Relaxed structures: I-42d AgGaSe2(110) on Fd-3m Si(111)

2 cells of AgGaSe2(110) on 7 of Si(111), with [1-1-1] along [1-21]; the film is strained by +0.4% and −3.9% in the plane and +1.9% along its normal. The learned potential PET-MAD placed the film on the substrate, for up to three pairs of terminations. DFT then relaxed up to 6 Å on each side of the interface, with the rest of the substrate held and the rest of the film rigid, and the same atoms of each slab alone.

The interface (22 Ag, 22 Ga, 7 H, 44 Se and 112 Si atoms), relaxed in r2SCAN+rVV10:
207
Lattice="0 6.6516 0 -13.441 -3.3258 0 0 0 64" pbc="T T F"
H -13.43 -3.32 7.691
H -11.509 0.006 7.691
H -7.669 0.006 7.691
H -3.829 0.006 7.691
H -9.589 3.332 7.691
H -5.749 3.332 7.691
H -1.909 3.332 7.691
Si -13.432 -3.322 9.185
Si -11.512 0.004 9.185
Si -7.672 0.004 9.185
Si -3.832 0.004 9.185
Si -9.592 3.33 9.185
Si -5.752 3.33 9.185
Si -1.911 3.33 9.185
Si -11.513 -2.215 9.941
Si -13.433 1.111 9.941
Si -9.593 1.111 9.941
Si -5.753 1.111 9.941
Si -1.913 1.111 9.941
Si -7.673 4.437 9.941
Si -3.833 4.437 9.941
Si -11.512 -2.214 12.29
Si -13.432 1.112 12.29
Si -9.591 1.112 12.29
Si -5.751 1.112 12.29
Si -1.911 1.112 12.29
Si -7.671 4.438 12.29
Si -3.831 4.438 12.29
Si -13.431 -1.106 13.07
Si -9.591 -1.106 13.07
Si -5.751 -1.106 13.07
Si -11.511 2.22 13.07
Si -7.671 2.22 13.07
Si -3.831 2.22 13.07
Si -1.911 5.546 13.07
Si -9.601 -1.109 15.417
Si -5.76 -1.109 15.417
Si -11.521 2.217 15.417
Si -7.681 2.217 15.417
Si -3.84 2.217 15.417
Si 0 2.217 15.417
Si -1.92 5.543 15.417
Si -11.521 0 16.201
Si -7.681 0 16.201
Si -3.84 0 16.201
Si 0 0 16.201
Si -9.601 3.326 16.201
Si -5.76 3.326 16.201
Si -1.92 3.326 16.201
Si -11.521 0 18.552
Si -7.681 0 18.552
Si -3.84 0 18.552
Si 0 0 18.552
Si -9.601 3.326 18.552
Si -5.76 3.326 18.552
Si -1.92 3.326 18.552
Si -11.521 -2.217 19.336
Si -9.601 1.109 19.336
Si -5.76 1.109 19.336
Si -1.92 1.109 19.336
Si -7.681 4.434 19.336
Si -3.84 4.434 19.336
Si 0 4.434 19.336
Si -11.521 -2.217 21.688
Si -9.601 1.109 21.688
Si -5.76 1.109 21.688
Si -1.92 1.109 21.688
Si -7.681 4.434 21.688
Si -3.84 4.434 21.688
Si 0 4.434 21.688
Si -9.601 -1.109 22.472
Si -5.76 -1.109 22.472
Si -11.521 2.217 22.472
Si -7.681 2.217 22.472
Si -3.84 2.217 22.472
Si 0 2.217 22.472
Si -1.92 5.543 22.472
Si -9.601 -1.109 24.823
Si -5.76 -1.109 24.823
Si -11.521 2.217 24.823
Si -7.681 2.217 24.823
Si -3.84 2.217 24.823
Si 0 2.217 24.823
Si -1.92 5.543 24.823
Si -11.521 0 25.607
Si -7.681 0 25.607
Si -3.84 0 25.607
Si 0 0 25.607
Si -9.601 3.326 25.607
Si -5.76 3.326 25.607
Si -1.92 3.326 25.607
Si -0.015 0.011 27.947
Si -11.53 0 27.956
Si -7.695 0.011 27.958
Si -3.816 -0.02 27.969
Si -9.598 3.331 27.964
Si -1.969 3.315 27.963
Si -5.769 3.351 27.961
Si -11.521 -2.226 28.723
Si -5.744 1.116 28.658
Si -0.035 4.433 28.655
Si -9.616 1.117 28.763
Si -1.914 1.113 28.795
Si -3.872 4.426 28.827
Si -7.694 4.458 28.767
Si -5.724 1.108 30.973
Si -0.095 4.438 30.961
Si -11.549 -2.212 31.075
Si -9.621 1.161 31.141
Si -7.674 4.503 31.145
Si -1.896 1.045 31.168
Si -3.824 4.465 31.221
Si -13.429 -1.059 31.832
Si -11.644 2.198 31.809
Si -7.614 2.252 31.761
Si -9.637 -1.077 31.854
Si -5.775 -1.032 31.944
Si -3.824 2.176 31.861
Si -1.896 5.506 32.037
Ga -12.599 -0.471 34.011
Ga -5.943 0.059 34.107
Se -12.259 1.983 34.067
Se -7.348 2.138 34.056
Se -10.113 -1.147 34.227
Se -3.846 1.433 34.207
Ag -9.816 2.939 34.423
Ag -2.196 5.232 34.411
Ag -5.79 3.391 35.887
Se -13.425 -1.445 36.071
Se -6.603 -0.706 36.294
Ga -2.396 1.821 36.267
Ga -8.965 -0.259 36.383
Se -3.199 4.114 36.5
Se -9.941 1.894 36.826
Ag -12.488 2.941 36.841
Se -3.071 0.682 38.349
Se -9.797 -1.311 38.391
Ag -5.697 0.592 38.423
Ag -12.398 -1.064 38.499
Ga -8.966 3.113 38.611
Se -6.585 3.06 38.628
Ga -2.427 5.035 38.602
Se -0.009 4.743 38.698
Se -10.039 2.242 40.556
Se -3.318 3.905 40.556
Ag -9.051 -0.18 40.736
Ag -2.33 1.483 40.736
Ga -12.44 2.36 40.683
Ga -5.719 4.023 40.683
Se -13.169 -2.021 40.828
Se -6.449 -0.358 40.828
Se -13.165 1.306 42.726
Se -6.445 2.968 42.726
Ag -9.046 3.148 42.823
Ag -2.325 4.811 42.823
Ga -12.442 -0.967 42.87
Ga -5.722 0.696 42.87
Se -10.04 -1.085 42.999
Se -3.319 0.578 42.999
Se -13.399 -1.915 44.868
Se -6.678 -0.252 44.868
Ga -9.079 -0.134 44.995
Ga -2.359 1.529 44.995
Ag -12.411 2.314 45.048
Ag -5.691 3.977 45.048
Se -9.809 2.136 45.14
Se -3.088 3.799 45.14
Se -9.805 -1.189 47.038
Se -3.084 0.474 47.038
Ag -12.406 -1.009 47.135
Ag -5.686 0.654 47.135
Ga -9.082 3.19 47.181
Ga -2.361 4.853 47.181
Se -13.4 1.409 47.311
Se -6.679 3.072 47.311
Se -10.039 2.242 49.18
Se -3.318 3.905 49.18
Ga -12.44 2.36 49.307
Ga -5.719 4.023 49.307
Ag -9.051 -0.18 49.36
Ag -2.33 1.483 49.36
Se -13.169 -2.021 49.452
Se -6.449 -0.358 49.452
Se -13.105 1.326 51.406
Se -6.385 2.989 51.406
Ag -8.986 3.159 51.391
Ag -2.265 4.822 51.391
Ga -12.418 -0.969 51.476
Ga -5.698 0.694 51.476
Se -10.019 -1.068 51.624
Se -3.299 0.595 51.624
Se -13.4 -2.005 53.407
Se -6.68 -0.343 53.407
Ga -9.075 -0.045 53.615
Ga -2.354 1.618 53.615
Se -9.901 2.208 53.701
Se -3.18 3.871 53.701
Ag -12.619 2.139 53.977
Ag -5.898 3.802 53.977
Ag -12.225 -0.58 55.231
Ag -5.504 1.083 55.231
Ga -8.625 3.478 55.249
Ga -1.905 5.141 55.249
Se -9.655 -1.072 55.697
Se -2.935 0.59 55.697
Se -13.396 1.413 56.375
Se -6.676 3.076 56.375

The strained slab of I-42d AgGaSe2(110) alone (22 Ag, 22 Ga and 44 Se atoms), relaxed in r2SCAN+rVV10:
88
Lattice="0 6.6516 0 -13.441 -3.3258 0 0 0 35.84" pbc="T T F"
Se -6.42 2.934 6.549
Se -13.137 1.273 6.551
Se -9.972 -0.968 7.257
Se -3.254 0.694 7.256
Ga -12.266 -0.496 7.718
Ga -5.547 1.167 7.718
Ag -8.619 3.403 7.719
Ag -1.898 5.066 7.719
Ag -12.62 2.054 9.001
Ag -5.899 3.721 8.996
Se -13.357 -1.999 9.205
Se -6.635 -0.334 9.209
Ga -9.053 -0.103 9.284
Ga -2.333 1.56 9.282
Se -9.952 2.116 9.507
Se -3.232 3.779 9.506
Se -9.819 -1.161 11.324
Se -3.097 0.502 11.323
Ag -12.423 -0.965 11.45
Ag -5.7 0.703 11.454
Se -13.435 1.467 11.546
Se -6.714 3.134 11.544
Ga -9.129 3.211 11.484
Ga -2.409 4.874 11.484
Se -10.082 2.255 13.465
Se -3.362 3.918 13.465
Ag -9.094 -0.168 13.645
Ag -2.374 1.495 13.645
Ga -12.483 2.373 13.592
Ga -5.763 4.036 13.592
Se -13.213 -2.008 13.738
Se -6.492 -0.345 13.738
Se -13.209 1.318 15.635
Se -6.488 2.981 15.635
Ag -9.089 3.161 15.732
Ag -2.369 4.824 15.732
Ga -12.486 -0.954 15.779
Ga -5.765 0.709 15.779
Se -10.083 -1.072 15.908
Se -3.362 0.591 15.908
Se -6.722 -0.24 17.777
Se -0.001 1.423 17.777
Ga -9.123 -0.121 17.904
Ga -2.402 1.542 17.904
Se -9.852 2.149 18.049
Ag -12.454 2.327 17.957
Se -3.132 3.812 18.049
Ag -5.734 3.99 17.957
Se -9.848 -1.176 19.947
Se -3.128 0.487 19.947
Ag -12.45 -0.997 20.044
Ag -5.729 0.666 20.044
Ga -9.125 3.203 20.091
Ga -2.405 4.866 20.091
Se -6.723 3.085 20.22
Se -0.002 4.748 20.22
Se -10.082 2.255 22.089
Se -3.362 3.918 22.089
Ga -12.483 2.373 22.216
Ga -5.763 4.036 22.216
Ag -9.094 -0.168 22.269
Ag -2.374 1.495 22.269
Se -13.213 -2.008 22.362
Se -6.492 -0.345 22.362
Se -13.149 1.339 24.315
Se -6.428 3.002 24.315
Ag -9.029 3.172 24.3
Ag -2.309 4.835 24.3
Ga -12.462 -0.956 24.385
Ga -5.741 0.707 24.385
Se -10.062 -1.056 24.534
Se -3.342 0.607 24.534
Se -6.723 -0.33 26.316
Se -0.003 1.333 26.316
Ga -9.118 -0.033 26.525
Ga -2.397 1.63 26.525
Se -9.944 2.221 26.61
Se -3.224 3.884 26.61
Ag -12.662 2.152 26.887
Ag -5.942 3.815 26.887
Ag -12.268 -0.567 28.14
Ag -5.548 1.096 28.14
Ga -8.668 3.491 28.158
Ga -1.948 5.154 28.158
Se -9.699 -1.06 28.606
Se -2.978 0.603 28.606
Se -6.719 3.089 29.285
Se 0.001 4.752 29.285
